Relaxed structures: Ru3Ca on amorphous HfO2

The learned potential PET-MAD made the oxide and the electrode by melting and quenching. DFT then relaxed the atoms toward forces of 0.1 eV/Å.

A periodic stack of oxide and electrode (Ca15Hf42O84Ru43), relaxed in r2SCAN:
184
Lattice="10.5 0 0 0 10.5 0 0 0 26.0022" pbc="T T T"
O 8.838 3.197 0.107
Hf 3.725 5.927 0.149
Hf 5.393 0.282 0.353
O 1.263 2.374 0.836
O 2.406 7.349 0.907
O 10.209 7.875 0.918
O 6.831 9.229 0.907
Hf 6.731 7.171 1.105
O 8.931 0.854 1.425
O 1.681 10.199 1.491
O 0.443 4.733 1.578
O 5.086 6.193 1.688
O 3.185 4.738 1.761
O 4.503 9.63 1.797
Hf 10.183 9.69 1.858
O 6.018 1.22 2.158
O 8.336 6.452 2.327
Hf 10.316 6.433 2.359
Hf 2.853 8.784 2.415
Hf 1.9 3.44 2.498
O 8.63 9.019 2.985
Hf 6.687 9.757 3.015
Hf 9.006 1.955 3.113
O 6.373 7.768 3.141
O 0.758 8.121 3.169
O 2.991 1.915 3.347
Hf 4.107 5.623 3.502
O 10.333 0.416 3.616
O 5.429 3.942 3.583
Hf 4.969 1.917 3.739
O 0.308 2.938 3.711
O 3.215 7.353 3.814
O 8.139 3.561 4.038
O 7.841 0.797 4.146
O 2.539 4.524 4.218
O 2.393 9.854 4.225
O 9.896 5.851 4.317
Hf 8.151 7.321 4.309
O 5.208 10.493 4.399
Hf 1.46 1.097 4.755
Hf 1.27 8.415 5.185
O 7.285 9.062 5.179
Hf 6.578 4.157 5.294
Hf 9.803 3.981 5.377
O 9.7 8.313 5.444
O 7.15 6.132 5.522
O 5.691 2.343 5.644
Hf 9.113 10.348 5.599
O 4.524 5.455 5.67
O 9.997 1.889 5.829
O 2.498 2.168 6.108
O 0.739 10.187 6.084
Hf 5.985 10.118 6.203
Hf 2.881 4.114 6.306
O 8.21 4.012 6.631
O 0.877 4.401 6.566
O 2.187 7.295 6.588
O 7.703 0.354 6.949
O 5.079 8.585 6.941
Hf 4.06 6.891 7.262
Ca 1.003 2.117 7.922
Ca 7.565 6.141 7.894
Ca 0.795 6.16 8.123
Ca 7.753 2.231 8.181
Ru 3.652 4.768 8.867
Ru 10.437 10.299 9.488
Ru 9.228 8.189 9.687
Ru 3.284 2.542 9.961
Ru 6.24 4.284 10.056
Ru 5.047 6.572 10.085
Ru 8.912 4.209 10.172
Ru 2.101 0.388 10.487
Ru 1.54 4.142 10.494
Ru 2.616 6.488 10.495
Ru 9.978 2.1 10.595
Ru 1.188 8.323 10.592
Ru 6.456 8.772 10.649
Ru 8.235 0.076 10.661
Ru 7.568 6.411 10.879
Ru 10.158 6.261 11.027
Ru 4.097 9.061 10.954
Ru 6.379 2.019 11.145
Ru 4.343 1.099 11.823
Ru 10.47 10.465 12.072
Ru 1.712 2.178 12.209
Ca 4.351 4.263 12.22
Ru 8.716 8.446 12.172
Ru 7.584 4.023 12.323
Ru 10.226 4.007 12.374
Ru 8.464 1.737 12.649
Ru 1.654 5.592 12.705
Ru 3.821 7.227 12.681
Ru 2.296 9.444 12.661
Ru 6.312 7.501 12.902
Ru 7.01 10.152 12.877
Ru 0.532 7.753 13.066
Ru 8.75 6.143 13.199
Ru 4.681 9.495 13.551
Ru 2.969 1.031 13.979
Ru 0.13 1.692 14.111
Ca 5.902 1.826 14.467
Ru 0.498 9.867 14.64
Ru 9.406 3.664 14.742
Ru 2.418 6.729 14.808
Ru 9.13 8.227 14.851
Ru 10.481 5.86 14.959
Ca 6.67 5.339 15.085
Ru 6.91 8.849 15.075
Ca 2.205 3.783 15.175
Ru 4.709 7.573 15.296
Ru 2.784 9.219 15.32
Ca 8.731 0.525 16.42
Ca 1.728 1.057 16.897
Ca 0.693 8.004 17.028
Ca 4.946 9.996 17.232
Ca 9.73 4.289 17.494
Ca 7.309 7.659 17.688
Ca 3.922 6.093 17.815
O 5.498 1.331 18.732
O 8.521 0.318 19.053
Hf 4.489 2.966 19.211
O 6.215 9.057 19.284
O 0.175 5.172 19.46
O 3.182 4.706 19.638
O 7.902 6.773 19.697
O 5.109 6.717 19.787
Hf 6.743 0.359 19.987
Hf 1.452 3.635 19.959
Hf 10.242 0.223 20.074
O 3.029 2.154 20.299
O -0.001 2.21 20.39
O 5.54 4.058 20.642
O 1.721 10.164 20.583
Hf 9.426 6.088 20.758
O 10.073 8.603 20.786
Hf 6.517 7.755 20.876
Hf 4.172 5.697 21.234
O 7.404 1.757 21.343
O 8.802 4.261 21.373
O 5.143 0.553 21.541
O 2.381 6.535 21.538
Hf 1.492 8.359 21.619
Hf 3.189 0.616 21.711
O 7.258 9.588 21.728
Hf 6.973 3.588 21.936
O 1.203 3.744 21.98
O 9.851 0.482 22.101
O 8.121 7.142 22.268
O 3.251 9.153 22.31
O 0.057 6.449 22.409
O 5.157 7.212 22.377
Hf 10.005 2.567 22.467
Hf 9.116 9.049 22.792
O 3.615 4.528 22.853
Hf 6.601 0.739 23.184
Hf 1.603 5.34 23.273
O 0.692 8.886 23.298
O 2.752 1.496 23.435
O 5.659 2.648 23.366
O 7.199 4.861 23.479
O 8.195 2.408 23.592
O 10.062 4.278 23.787
Hf 8.884 6.091 24.02
Hf 4.197 8.34 23.973
O 8.17 10.308 24.078
Hf 3.861 3.06 24.288
O 2.705 6.873 24.308
O 5.34 10.034 24.323
O 0.234 1.932 24.506
O 9.256 7.956 24.495
O 2.272 4.216 25.01
O 2.638 9.406 25.049
Hf 7.018 3.761 25.145
O 0.369 6.026 25.073
Hf 0.917 8.043 25.272
Hf 8.954 1.154 25.383
O 6.794 1.553 25.484
O 5.056 4.215 25.529
O 5.142 7.292 25.455
Hf 1.832 0.71 25.589
Hf 0.263 3.854 25.717
O 7.706 5.733 25.748
O 10.461 10.161 25.718
O 3.794 1.498 25.843

A periodic stack of oxide and electrode (Ca15Hf42O84Ru43), relaxed in r2SCAN:
184
Lattice="10.5 0 0 0 10.5 0 0 0 24.8831" pbc="T T T"
O 0.867 1.26 0.106
O 8.846 5.204 0.06
Hf 7.684 0.362 0.201
Hf 7.683 7.068 0.358
Hf 5.043 3.285 0.474
O 9.418 8.257 0.502
O 4.344 1.349 0.68
O 7.015 2.227 0.781
O 0.848 5.885 0.85
O 6.951 9.095 0.907
Hf 2.316 7.447 0.957
O 3.681 9.05 1.104
O 9.136 0.223 1.588
O 9.608 3.157 1.87
Hf 0.221 1.454 2.026
O 3.621 3.391 1.984
O 6.428 6.816 1.995
O 5.893 4.19 2.15
Hf 5.309 8.518 2.083
O 3.693 6.574 2.23
O 2.203 0.659 2.262
Hf 10.017 5.112 2.279
O 1.228 8.545 2.296
O 8.93 6.842 2.406
Hf 9.675 8.814 2.461
Hf 7.482 3.041 2.705
O 5.574 10.392 2.744
Hf 4.075 1.436 2.861
Hf 4.241 4.929 3.223
O 8.247 4.739 3.501
O 10.447 10.497 3.519
O 6.002 2.024 3.707
O 0.863 5.203 3.724
O 8.405 1.603 3.936
Hf 7.334 6.69 3.874
O 8.118 8.848 3.861
O 0.64 2.369 4.012
Hf 1.728 9.669 4.029
O 5.639 8.21 4.152
Hf 6.952 0.165 4.285
O 3.562 2.738 4.442
O 0.146 7.994 4.36
O 3.482 0.15 4.47
O 5.75 5.476 4.554
O 2.766 8.103 4.915
Hf 1.768 3.632 5.082
O 3.142 5.271 5.078
Hf 9.899 1.292 5.3
Hf 1.38 6.595 5.29
O 8.568 6.683 5.578
Hf 4.465 8.812 5.785
O 5.748 0.123 5.881
Hf 9.483 8.576 5.942
O 0.613 10.183 5.854
O 8.447 10.409 5.924
Hf 3.921 1.448 6.19
O 0.659 4.956 6.364
O 9.382 2.84 6.491
Hf 5.037 5.219 6.471
O 2.047 2.217 6.554
Hf 8.866 4.852 6.588
O 4.876 7.241 6.919
O 0.55 7.639 6.895
O 4.62 3.248 6.965
O 6.928 4.776 7.015
O 3.475 10.07 7.007
Ca 7.167 0.118 7.891
Ca 1.493 9.753 8.078
Ca 2.813 3.205 8.544
Ca 0.884 6.085 8.677
Ca 9.958 2.467 8.761
Ca 6.174 3.473 9.023
Ca 4.829 7.706 9.316
Ca 8.438 7.387 9.497
Ru 4.476 0.659 10.116
Ru 9.347 10.339 10.347
Ru 1.607 1.221 10.618
Ru 3.878 5.053 10.638
Ru 6.716 10.009 10.698
Ru 7.775 1.733 10.831
Ru 9.034 4.532 10.844
Ru 0.555 8.547 10.764
Ru 2.484 7.028 11.046
Ru 2.808 9.561 10.983
Ru 1.222 3.99 11.066
Ru 6.524 5.468 11.056
Ru 3.571 2.629 11.251
Ru 10.103 2.143 11.614
Ru 0.122 6.318 11.702
Ru 6.806 7.728 11.832
Ru 5.573 1.357 12.336
Ru 9.152 8.409 12.4
Ru 4.874 9.261 12.382
Ru 0.212 10.424 12.51
Ru 7.466 3.442 12.616
Ru 5.13 4.067 12.602
Ru 4.559 6.647 12.681
Ru 8.316 5.901 12.912
Ru 2.892 0.548 13.027
Ru 2.242 5.479 12.992
Ru 10.122 4.148 13.181
Ru 7.15 9.844 13.341
Ru 8.463 1.285 13.421
Ru 2.009 2.935 13.41
Ru 2.756 8.436 13.405
Ru 0.186 1.687 14.407
Ru 6.072 5.502 14.541
Ru 4.86 0.143 14.563
Ru 7.799 7.632 14.621
Ru 5.343 8.083 14.628
Ru 5.799 2.444 14.693
Ca 0.423 7.044 14.652
Ru 9.629 9.529 14.666
Ru 3.748 3.883 14.764
Ru 1.558 10.054 14.94
Ru 3.641 6.314 14.991
Ru 8.443 5.01 15.217
Ru 8.217 2.743 15.473
Hf 2.997 1.641 15.95
Ca 7.258 10.285 16.189
Ca 0.672 4.093 16.456
Ca 3.555 8.868 17.07
Ca 5.36 4.535 17.185
Ca 10.466 0.833 17.266
O 1.919 2.538 17.59
Ca 9.036 6.776 17.676
Hf 7.874 2.575 18.169
O 7.5 0.62 18.317
O 3.698 0.668 18.414
O 0.374 5.345 18.391
O 9.77 2.849 18.746
O 3.26 7.089 18.733
O 5.339 8.944 18.712
O 5.831 2.719 18.781
O 10.482 8.121 18.938
Hf 5.586 0.444 19.017
O 1.041 0.346 19.199
Hf 2.324 1.821 19.347
O 5.649 5.469 19.346
Hf 1.426 6.754 19.404
O 8.719 5.797 19.774
Hf 4.96 7.284 19.784
Hf 10.102 4.325 20.084
Hf 0.163 9.557 20.42
O 7.687 3.031 20.494
O 3.805 2.634 20.597
Hf 5.638 3.803 20.601
O 1.241 5.317 20.813
O 1.773 8.301 20.762
O 6.034 0.288 20.928
O 6.584 8.005 20.989
O 1.104 2.57 21.063
O 9.458 0.736 21.212
Hf 8.142 6.803 21.388
O 9.314 8.471 21.468
O 4.102 4.881 21.629
O 4.206 7.611 21.697
Hf 7.642 1.379 21.753
O 6.627 5.404 21.974
O 9.25 5.026 22.212
Hf 2.717 3.385 22.264
O 0.913 9.998 22.373
Hf 5.619 9.108 22.521
O 6.235 2.861 22.571
Hf 2.439 8.303 22.663
Hf 0.243 1.522 22.884
O 0.72 7.113 23.05
O 2.536 1.6 23.166
O 8.841 2.471 23.161
O 3.824 9.732 23.227
O 6.78 0.057 23.306
Hf 7.664 4.152 23.281
Hf 4.801 5.861 23.253
O 0.96 3.72 23.387
O 8.413 7.312 23.374
Hf 9.976 8.748 23.489
O 9.284 0.093 23.845
Hf 0.087 5.402 23.797
O 5.909 7.61 23.867
O 3.824 4.109 24
O 3.174 6.846 24.037
O 6.219 4.969 24.522
O 1.567 8.986 24.533
Hf 2.739 0.299 24.802

A periodic stack of oxide and electrode (Ca15Hf42O84Ru43), relaxed in r2SCAN:
184
Lattice="10.5 0 0 0 10.5 0 0 0 24.8995" pbc="T T T"
Hf 2.444 9.967 0.04
O 0.93 0.841 0.345
Hf 0.711 4.35 0.307
O 7.351 2.868 0.537
Hf 5.806 9.323 0.701
O 9.557 5.672 0.84
O 4.486 2.599 0.993
O 9.944 2.96 1.054
O 7.012 5.457 1.061
O 1.691 6.001 1.097
O 4.282 5.948 1.318
O 7.277 7.905 1.363
O 9.677 9.266 1.44
O 4.032 0.057 1.569
O 2.113 3.604 1.638
Hf 6.268 1.642 1.688
Hf 9.988 0.975 1.795
Hf 0.714 7.808 1.764
Hf 8.357 4.126 1.888
O 1.798 9.458 1.977
O 6.978 10.29 2.136
O 4.962 8.282 2.334
Hf 3.114 1.992 2.525
Hf 5.94 6.428 2.497
O 8.111 2.124 2.838
Hf 2.892 5.261 2.764
O 0.965 1.507 3.01
Hf 8.37 8.864 2.958
O 2.304 7.381 3.233
Hf 3.421 9.146 3.326
O 6.819 4.53 3.378
O 5.242 1.877 3.455
O 9.418 4.621 3.522
O 10.097 7.722 3.453
O 9.418 0.069 3.66
O 3.452 3.518 3.782
O 4.587 5.793 3.94
O 7.448 7.198 3.86
O 3.08 0.594 4.066
O 1.373 5.289 4.086
Hf 5.325 3.853 4.689
Hf 0.668 0.466 4.826
Hf 8.127 1.58 4.911
Hf 8.173 5.563 4.861
Hf 1.087 7.122 5.008
Hf 0.271 3.934 5.141
O 1.423 9.171 5.142
O 4.432 9.192 5.069
O 6.982 10.412 5.148
Hf 5.004 0.628 5.183
O 6.335 2.355 5.682
O 1.214 2.165 5.751
O 8.895 3.416 5.752
O 9.874 6.182 5.771
O 6.471 5.305 5.886
O 9.517 0.67 6.115
O 2.7 6.957 6.251
O 4.231 4.145 6.404
Hf 4.673 6.221 6.647
O 3.949 1.264 6.737
O 1.262 4.486 6.71
Hf 2.68 3.034 7.071
Ca 7.816 9.555 7.217
Ca 3.264 9.143 7.254
Ca 9.754 2.096 8.036
Ca 1.581 6.119 8.218
Ca 5.505 2.249 8.343
Ca 8.016 5.956 8.639
Ru 5.404 7.418 8.678
Ru 2.555 3.653 9.543
Ru 4.255 5.518 9.769
Ru 7.52 0.639 9.888
Ru 0.994 8.725 9.86
Ru 5.501 9.593 9.892
Ru 7.842 8.641 10.037
Ru 0.155 4.289 10.21
Ca 2.407 0.708 10.26
Ru 3.215 7.808 10.326
Ru 10.252 6.78 10.465
Ru 9.794 10.329 10.465
Ru 9.874 2.217 11.069
Ru 4.107 2.921 11.257
Ru 5.754 7.217 11.293
Ca 7.212 3.881 11.417
Ru 5.546 1.126 11.464
Ru 2.027 5.698 11.567
Ru 8.177 6.853 11.817
Ru 1.687 3.085 12.101
Ru 4.627 9.394 12.222
Ru 7.91 1.063 12.337
Ru 4.534 5.072 12.265
Ru 2.01 8.984 12.284
Ru 9.991 8.663 12.39
Ru 10.009 5.23 12.5
Ru 7.343 9.092 12.651
Ru 0.542 0.57 12.765
Ru 3.213 1.125 13.26
Ru 3.617 7.188 13.262
Ru 9.45 2.81 13.491
Ru 6.441 6.153 13.502
Ru 1.045 6.881 13.656
Ru 4.661 3.047 13.826
Ru 2.537 4.717 13.897
Ru 5.677 0.343 13.965
Ru 8.976 7.373 14.202
Ru 6.979 2.561 14.288
Ru 8.168 4.805 14.424
Ru 5.751 8.311 14.414
Ru 1.145 2.413 14.478
Ru 0.743 9.202 14.575
Ru 3.403 9.421 14.566
Ru 0.214 4.774 14.887
Ca 8.701 10.391 15.026
Ru 1.725 0.538 15.783
Ca 5.423 5.287 15.891
Ca 2.07 7.193 16.598
Ca 2.687 3.329 16.66
Ca 5.118 10.393 16.82
Ca 9.193 2.958 16.872
Ca 9.075 6.676 16.946
O 7.369 2.773 18.327
O 1.038 3.01 18.337
O 4.244 3.57 18.267
Hf 0.961 0.951 18.387
O 6.087 6.047 18.369
O 0.483 6.781 18.351
O 9.193 4.842 18.52
O 3.312 7.337 18.573
O 1.202 9.458 18.684
O 9.455 0.998 18.81
O 5.263 9.116 18.843
O 8.456 8.107 18.864
Hf 7.343 4.554 19.138
Hf 0.754 4.852 19.055
Hf 4.049 5.551 19.063
Hf 6.581 7.824 19.511
Hf 3.151 9.054 19.498
O 2.869 0.858 19.718
Hf 10.377 8.196 19.657
O 5.853 1.313 19.866
Hf 7.872 1.603 19.91
Hf 4.343 2.466 19.892
O 2.583 5.017 20.291
O 5.372 4.241 20.425
O 8.073 3.422 20.794
O 7.558 5.894 20.771
O 1.709 8.446 20.835
O 5.11 6.899 20.876
O 0.36 4.038 20.974
O 10.295 6.627 21.1
O 6.869 8.762 21.343
O 9.758 9.183 21.429
O 3.948 9.564 21.452
O 0.725 1.326 21.611
Hf 2.549 0.616 21.819
O 3.341 2.654 21.782
Hf 9.271 4.926 21.84
O 7.694 0.845 21.877
Hf 6.048 5.242 22.072
Hf 1.927 4.603 22.186
Hf 5.185 8.307 22.401
Hf 0.763 7.911 22.619
O 2.395 6.614 22.656
Hf 8.301 9.503 22.68
O 5.805 3.304 23.075
O 1.437 9.884 23.098
O 9.18 3.033 23.166
O 7.756 5.455 23.245
O 0.282 5.312 23.328
Hf 0.078 1.572 23.419
O 5.119 6.46 23.389
Hf 7.438 2.054 23.558
O 3.373 0.901 23.72
O 1.454 3.046 23.741
O 9.399 7.936 23.676
Hf 4.033 2.794 23.944
O 3.262 4.636 23.904
O 6.761 8.586 23.865
O 8.906 0.522 24.097
O 4.14 8.647 24.371
Hf 3.319 6.614 24.524
O 6.154 0.703 24.674
Hf 8.121 6.737 24.748
O 1.616 8.044 24.705

A periodic stack of oxide and electrode (Ca15Hf42O84Ru43), relaxed in r2SCAN:
184
Lattice="10.5 0 0 0 10.5 0 0 0 25.8484" pbc="T T T"
Hf 5.474 4.652 0.044
O 8.525 8.809 0.097
O 4.233 0.406 0.263
O 10.235 4.469 0.332
O 9.146 0.609 0.359
Hf 2.897 2.011 0.356
Hf 3.133 7.204 0.445
O 0.921 1.669 0.561
Hf 7.074 7.453 0.624
O 8.23 3.083 0.927
O 6.679 0.135 1.215
O 8.952 6.559 1.156
O 5.092 7.896 1.177
O 1.439 6.507 1.342
O 3.877 5.588 1.421
O 6.627 5.553 1.64
O 2.869 8.881 1.653
O 5.318 3.196 1.765
O 0.389 9.683 1.769
Hf 4.781 9.78 1.848
O 2.561 3.253 1.911
Hf 8.86 9.716 2.009
Hf 6.992 1.99 2.115
Hf 8.797 4.738 2.07
O 3.215 0.875 2.469
O 7.379 8.39 2.529
Hf 2.119 5.046 2.716
O 8.46 0.796 3.116
O 10.474 4.034 3.092
Hf 1.854 10.05 3.122
Hf 5.092 5.419 3.17
O 7.723 3.473 3.35
Hf 3.921 2.661 3.552
O 5.852 1.524 3.773
O 8.414 5.922 3.905
O 4.636 9.479 3.869
O 3.26 6.259 4.007
O 9.547 8.931 3.982
O 0.625 0.843 4.176
Hf 7.617 7.814 4.425
O 2.278 3.746 4.542
O 5.769 7.005 4.498
Hf 0.419 2.814 4.556
O 5.263 4.019 4.591
O 0.595 6.213 4.668
O 2.058 8.781 4.704
Hf 9.037 0.199 5.088
Hf 4.003 7.893 5.129
O 3.678 1.409 5.202
Hf 6.97 3.078 5.164
O 7.269 9.698 5.244
O 9.077 2.184 5.391
Hf 5.26 0.305 5.465
Hf 0.317 8.126 5.622
Hf 9.3 5.434 5.655
Hf 2.141 5.462 5.985
O 8.861 7.31 6.074
O 0.283 4.072 6.206
O 7.737 4.394 6.391
O 6.447 1.653 6.462
O 3.719 6.548 6.647
O 4.598 9.211 6.596
O 10.069 9.775 6.558
O 1.047 6.925 7.026
Ca 7.469 2.621 8.349
Ca 0.655 3.093 8.334
Ca 5.289 7.495 8.337
Ca 4.042 4.07 8.977
Ca 9.325 9.495 9.024
Ca 3.446 10.362 9.091
Ca 1.527 6.668 9.189
Ru 8.853 4.988 10.152
Ru 5.214 1.72 10.55
Ru 9.581 2.014 10.705
Ru 2.468 2.4 10.738
Ru 6.102 9.175 10.733
Ru 1.033 0.48 10.89
Ru 7.503 0.923 10.881
Ru 6.832 3.827 10.948
Ru 7.372 6.979 10.894
Ru 0.647 4.363 11.022
Ru 3.732 7.91 11.025
Ru 5.102 5.716 11.268
Ru 9.973 6.918 11.393
Ru 1.325 8.608 11.517
Ru 2.665 5.503 11.718
Ru 9.201 9.488 12.004
Ru 4.249 3.415 12.115
Ru 9.019 3.87 12.504
Ru 0.806 2.456 12.695
Ca 3.818 0.083 12.756
Ru 6.385 2.144 12.843
Ru 5.511 7.654 12.851
Ru 6.961 10.043 12.983
Ru 6.886 5.349 13.064
Ru 8.059 7.595 13.214
Ru 0.5 5.537 13.335
Ru 8.918 1.453 13.379
Ru 2.679 7.468 13.377
Ru 0.635 10.48 13.356
Ru 0.077 7.9 13.796
Ru 2.417 4.064 13.98
Ru 4.395 5.549 14.008
Ru 4.589 2.518 14.573
Ru 8.811 9.566 14.627
Ru 7.572 3.473 14.745
Ru 10.328 3.454 14.719
Ru 8.935 5.722 14.713
Ru 2.095 1.627 14.8
Ru 2.057 9.448 15.05
Ru 6.73 1.069 15.078
Ru 6.068 9.174 15.119
Ru 6.544 6.747 15.22
Ru 4.031 7.825 15.384
Ru 4.205 0.201 15.736
Ca 1.526 6.28 16.09
Ca 9.82 1.083 16.276
Ca 5.163 4.485 16.656
Ca 8.844 4.097 17.353
Ca 5.391 8.193 18.01
Ca 2.268 10.194 17.988
Ca 6.207 0.997 18.067
O 8.395 2.006 18.619
O 7.41 4.692 19.004
O 0.145 9.695 19.156
O 1.369 6.389 19.527
Hf 9.947 1.015 19.743
O 5.592 2.596 19.67
O 5.348 6.524 19.663
O 3.255 8.481 19.68
O 3.303 0.905 19.781
O 3.003 4.458 19.795
O 5.78 9.774 19.881
Hf 10.374 7.767 20.026
O 8.273 8.058 20.088
Hf 7.52 3.072 20.201
Hf 3.401 6.501 20.156
Hf 0.925 4.332 20.278
Hf 7.312 6.202 20.348
O 9.569 5.837 20.538
Hf 3.792 2.734 20.601
O 8.251 0.422 20.671
O 9.561 3.054 20.872
Hf 3.966 9.908 20.87
O 1.855 2.747 21.318
Hf 7.15 9.299 21.347
O 0.185 0.741 21.588
O 7.487 4.723 21.664
O 0.446 8.052 21.801
O 6.711 7.298 22.047
O 7.041 2.207 22.066
O 3.352 6.736 22.149
O 1.001 4.983 22.242
O 4.303 3.891 22.293
O 3.938 1.284 22.437
O 5.228 9.299 22.424
Hf 9.406 4.923 22.522
O 2.552 9.674 22.479
Hf 8.893 1.373 22.618
Hf 1.685 1.281 22.814
O 8.038 9.985 23.066
Hf 1.829 7.847 23.192
Hf 5.646 2.664 23.39
O 9.409 3.231 23.555
Hf 2.761 4.553 23.569
Hf 5.422 7.295 23.628
O 9.485 6.24 23.925
O 10.44 0.868 24.013
O 1.757 2.916 24.127
Hf 4.241 10.201 24.108
O 5.854 0.919 24.298
O 3.589 8.254 24.477
O 4.276 5.759 24.566
O 1.83 6.127 24.561
O 2.346 0.402 24.686
O 6.627 3.706 24.654
O 6.09 8.825 24.807
O 6.606 6.291 24.942
O 0.832 8.393 24.913
O 4.04 3.283 25.026
Hf 7.528 10.432 24.992
Hf 9.734 2.548 25.451
Hf 10.453 6.395 25.646
Hf 0.542 10.287 25.616

A periodic stack of oxide and electrode (Ca15Hf42O84Ru43), relaxed in r2SCAN:
184
Lattice="10.5 0 0 0 10.5 0 0 0 25.7849" pbc="T T T"
Hf 1.471 1.858 0.16
O 8.098 5.587 0.596
Hf 0.139 9.037 0.61
Hf 8.107 1.552 0.745
O 10.014 2.388 0.718
O 6.117 2.409 0.871
O 1.437 0.063 1.099
O 0.106 5.035 1.3
O 9.251 10.308 1.368
O 2.572 5.787 1.614
O 1.659 8.131 1.593
O 4.135 9.932 1.749
O 6.867 0.058 1.833
O 7.018 7.643 1.771
O 1.669 2.802 1.936
O 5.947 4.96 1.884
O 9.741 7.743 2.037
O 8.145 3.17 2.239
Hf 10.186 3.431 2.628
Hf 0.968 6.44 2.578
Hf 7.642 5.863 2.68
Hf 8.244 9.081 2.704
O 4.399 1.816 2.82
Hf 2.369 9.687 2.818
Hf 6.036 3.16 2.905
Hf 5.455 0.141 3.26
O 9.537 5.302 3.516
Hf 2.751 2.714 3.597
O 1.729 0.841 3.784
O 4.353 3.974 4.002
O 1.378 4.357 3.953
O 1.482 8.196 4.075
O 6.635 1.662 4.211
O 8.031 7.212 4.241
O 9.647 2.313 4.321
O 6.945 4.543 4.256
O 6.497 9.244 4.312
O 3.91 9.665 4.279
O 9.121 9.803 4.306
Hf 9.168 6.003 5.425
O 5.309 6.653 5.468
Hf 0.549 1.518 5.6
O 2.328 2.527 5.585
Hf 5.167 4.698 5.613
Hf 7.948 2.496 5.724
O 0.666 6.266 5.729
Hf 4.775 8.478 5.678
Hf 7.944 9.281 5.793
Hf 1.111 8.296 6.006
Hf 1.59 4.438 6.138
O 8.543 4.44 6.436
O 0.601 10.172 6.446
O 8.05 0.597 6.62
O 6.162 3.22 6.582
O 9.278 7.857 6.552
O 2.992 8.169 6.639
O 3.513 4.666 6.767
O 6.118 9.13 6.94
Ru 10.191 3.296 7.452
Ca 7.105 4.339 8.329
Ca 9.946 0.32 8.353
Ca 3.646 2.901 8.435
Ca 6.447 0.161 8.707
Ca 3.4 7.133 8.716
Ca 8.97 7.259 8.788
Ru 0.56 2.594 9.68
Ru 1.77 4.59 10.025
Ru 8.344 2.576 10.069
Ru 9.453 4.778 10.326
Ru 4.578 5.186 10.448
Ru 0.943 6.758 10.515
Ru 1.984 0.903 10.769
Ru 5.951 3.056 10.773
Ru 10.186 9.127 10.843
Ru 7.005 5.649 10.976
Ru 2.252 8.885 10.973
Ru 7.269 8.642 11.053
Ru 4.473 10.386 11.167
Ru 9.671 0.998 11.306
Ru 4.777 7.73 11.446
Ru 3.302 3.31 11.607
Ru 7.266 0.551 11.674
Ru 9.179 6.99 11.684
Ru 2.926 5.903 12.319
Ru 0.548 5.029 12.508
Ru 0.863 2.491 12.587
Ca 8.21 3.611 12.691
Ru 5.363 1.73 12.77
Ru 5.182 4.833 12.918
Ru 0.929 7.61 12.936
Ru 0.961 10.167 12.901
Ru 8.7 9.293 13.04
Ru 2.984 1.199 13.081
Ru 6.977 6.992 13.072
Ru 3.304 9.053 13.119
Ru 5.901 9.406 13.121
Ru 9.589 1.094 14.011
Ru 2.901 3.668 14.023
Ru 9.315 6.221 14.101
Ru 4.602 7.222 14.082
Ru 7.189 1.114 14.346
Ru 1.563 5.89 14.726
Ru 5.531 3.115 14.834
Ru 0.104 3.764 14.757
Ru 6.884 5.276 14.809
Ru 1.292 1.478 14.97
Ru 8.244 3.287 15.345
Ru 4.062 5.337 15.389
Ca 0.53 8.955 15.528
Ca 4.349 0.269 15.567
Ca 7.258 8.501 15.639
Ca 2.467 3.236 16.971
Ca 9.489 5.647 17.005
Ca 6.059 4.295 17.437
Ca 9.308 1.772 17.521
Ca 3.315 6.745 18.118
O 7.599 5.752 18.437
O 0.781 6.566 18.668
O 9.682 3.868 18.803
O 2.957 2.196 18.997
O 5.276 7.507 19.265
O 8.142 1.072 19.429
O 6.438 3.157 19.444
Hf 7.323 7.614 19.365
Hf 2.327 0.335 19.496
O 2.662 8.771 19.547
O 0.391 10.251 19.735
O 4.49 0.189 19.784
Hf 0.609 4.851 19.755
Hf 8.026 4.447 19.915
O 9.217 8.325 19.92
Hf 0.713 8.06 20.062
Hf 6.245 1.277 20.25
O 3.485 5.192 20.237
O 6.798 9.46 20.202
Hf 3.395 3.273 20.613
Hf 4.694 8.867 20.593
Hf 8.987 10.296 20.727
O 1.328 3.322 20.879
O 7.525 6.248 20.909
O 1.191 6.341 21.273
O 2.226 0.76 21.573
O 4.861 2.304 21.602
O 7.829 3.937 21.849
O 9.719 1.399 21.897
O 7.263 0.947 21.974
O 0.663 8.712 22.023
Hf 3.023 6.005 22.105
O 3.272 8.188 22.109
O 5.054 6.396 22.224
O 5.374 9.424 22.435
Hf 0.785 2.286 22.539
O 8.775 9.264 22.536
O 3.067 3.927 22.665
Hf 6.922 5.696 22.738
Hf 2.046 9.744 23.107
Hf 8.108 2.486 23.242
O 6.943 7.75 23.416
Hf 7.102 9.908 23.448
O 9.918 3.391 23.5
Hf 10.02 7.691 23.49
O 6.179 3.795 23.63
Hf 4.481 2.717 23.715
Hf 4.802 7.874 23.751
O 8.658 5.984 23.856
O 1.223 0.97 24.009
O 5.628 1.069 24.125
O 3.217 6.532 24.117
O 0.879 8.838 24.494
O 3.547 9.448 24.5
O 8.172 0.822 24.603
O 0.571 6.179 24.605
O 5.875 6.177 24.874
O 1.374 3.709 25.036
O 9.028 8.389 25.125
O 8.039 3.354 25.158
Hf 9.823 4.653 25.192
O 6.032 9.076 25.195
O 3.428 1.663 25.283
O 4.213 4.13 25.299
Hf 2.517 5.278 25.521
Hf 7.376 7.35 25.559
Hf 4.67 0.119 25.683
Hf 6.266 4.318 25.776
